Relaxed structures from a DFT study of gaseous TiCpF; name: (cyclopentadienyl)fluorotitanium

They can include metastable forms and fragments. An ion may have rearranged or come apart. Learned potentials proposed many of the starting structures.

The neutral form of TiCpF (5 C, 1 F, 5 H and 1 Ti atoms, triplet), relaxed in ωB97X-D3(BJ):
12
pbc="F F F"
Ti 1.018 0.496 -1.035
C 0.391 0.252 1.195
C -0.633 0.977 0.53
C -1.231 0.115 -0.421
C -0.58 -1.137 -0.339
C 0.422 -1.055 0.653
H 1.027 0.625 1.985
H -0.919 2.001 0.725
H -2.044 0.367 -1.087
H -0.798 -2.004 -0.947
H 1.092 -1.851 0.948
F 2.255 1.213 -2.208

The cation of TiCpF (5 C, 1 F, 5 H and 1 Ti atoms, charge +1, doublet), relaxed in ωB97X-D3(BJ):
12
pbc="F F F"
Ti 0.487 0.602 -1.254
C -1.201 0.407 0.296
C -0.94 -0.896 -0.195
C 0.396 -1.232 0.133
C 0.967 -0.136 0.833
C -0.024 0.881 0.934
H -2.133 0.948 0.195
H -1.633 -1.517 -0.748
H 0.898 -2.158 -0.118
H 1.974 -0.085 1.225
H 0.096 1.842 1.417
F 1.114 1.343 -2.717

The anion of TiCpF (5 C, 1 F, 5 H and 1 Ti atoms, charge -1, quartet), relaxed in ωB97X-D3(BJ):
12
pbc="F F F"
Ti 1.02 0.512 -1.048
C 0.374 0.252 1.225
C -0.657 0.977 0.574
C -1.238 0.129 -0.404
C -0.565 -1.119 -0.359
C 0.431 -1.043 0.649
H 1.005 0.621 2.022
H -0.95 1.995 0.788
H -2.051 0.389 -1.068
H -0.776 -1.977 -0.981
H 1.113 -1.834 0.929
F 2.292 1.097 -2.329
